Relaxed point defects in Y3MoO6 (R-3)

Each is one defect in a periodic cell, named by the atoms that it adds and removes. Nearby atoms may have rearranged, and its site needn't be the most stable one. Unless it was free, the lattice is the bulk crystal's, which may come from another functional.

One Mo vacancy (Mo7O48Y24, net moment 2 μB), relaxed in r2SCAN+U:
79
Lattice="-4.7392 -8.2086 0.0001 4.7393 -8.2086 0 9.4784 -5.4725 14.6246" pbc="T T T"
Mo 4.741 -8.218 0.034
O -1.139 -12.486 0.746
O 1.877 -11.169 0.736
O -0.757 -9.208 0.752
O 1.022 -15.138 1.367
Y 2.381 -13.346 1.398
O 3.107 -7.987 1.358
Y 0.886 -7.702 1.408
Y 1.456 -3.611 1.4
O 0.609 -1.534 1.366
Mo -0.005 -10.959 1.816
O 4.134 -12.203 2.254
Y 3.255 -10.096 2.285
Y -2.379 -8.572 2.288
O -0.978 -6.731 2.3
Y 3.86 -6.01 2.276
O 1.568 -5.713 2.301
O 0.787 -12.67 2.845
O -1.882 -10.795 2.839
O 1.082 -9.42 2.859
Mo 0.001 -5.491 3.611
O 2.271 -16.71 4.393
O 3.383 -10.051 4.396
O 3.858 -6.194 4.375
O 3.169 -13.466 4.826
O 5.76 -12.474 4.818
O 0.59 -7.001 4.91
Y 0.825 -13.196 5.071
Y 7.167 -10.601 5.068
Y 1.51 -9.132 5.099
Y 3.26 -15.536 5.908
Y 3.921 -11.496 5.897
Y 2.355 -5.898 5.904
O 3.747 -4.012 6.091
O 4.171 -17.696 6.192
O 1.594 -11.238 6.189
O 5.653 -10.324 6.598
O 2.541 -7.987 6.634
O 6.105 -6.416 6.617
Mo 9.504 -10.968 7.376
O 3.666 -15.236 8.159
O 6.66 -13.884 8.166
O 3.962 -11.96 8.158
Y 7.115 -16.084 8.718
O 7.932 -10.743 8.7
Y 5.655 -10.459 8.689
Y 6.266 -6.346 8.703
O 5.345 -4.234 8.712
O 5.764 -17.9 8.751
Mo 4.76 -13.689 9.179
Y 8.027 -12.823 9.601
Y 2.364 -11.295 9.603
Y 8.625 -8.754 9.597
O 6.362 -8.46 9.634
O 8.911 -14.944 9.723
O 3.782 -9.486 9.718
O 5.5 -15.431 10.242
O 2.871 -13.464 10.237
O 5.902 -12.161 10.227
Mo 4.755 -8.225 10.951
O 8.35 -12.487 11.769
O 11.366 -11.182 11.77
O 8.735 -9.214 11.768
O 10.47 -15.172 12.225
O 5.342 -9.701 12.228
O 7.881 -16.203 12.287
Y 5.614 -15.873 12.392
Y 11.902 -13.351 12.39
Y 6.2 -11.854 12.384
Mo 9.48 -10.962 12.807
Y 8.009 -18.281 13.235
Y 8.596 -14.24 13.236
Y 7.089 -8.558 13.227
O 8.873 -20.362 13.273
O 6.375 -13.924 13.282
O 8.455 -6.781 13.283
O 10.236 -12.728 13.835
O 7.57 -10.726 13.826
O 10.622 -9.429 13.834
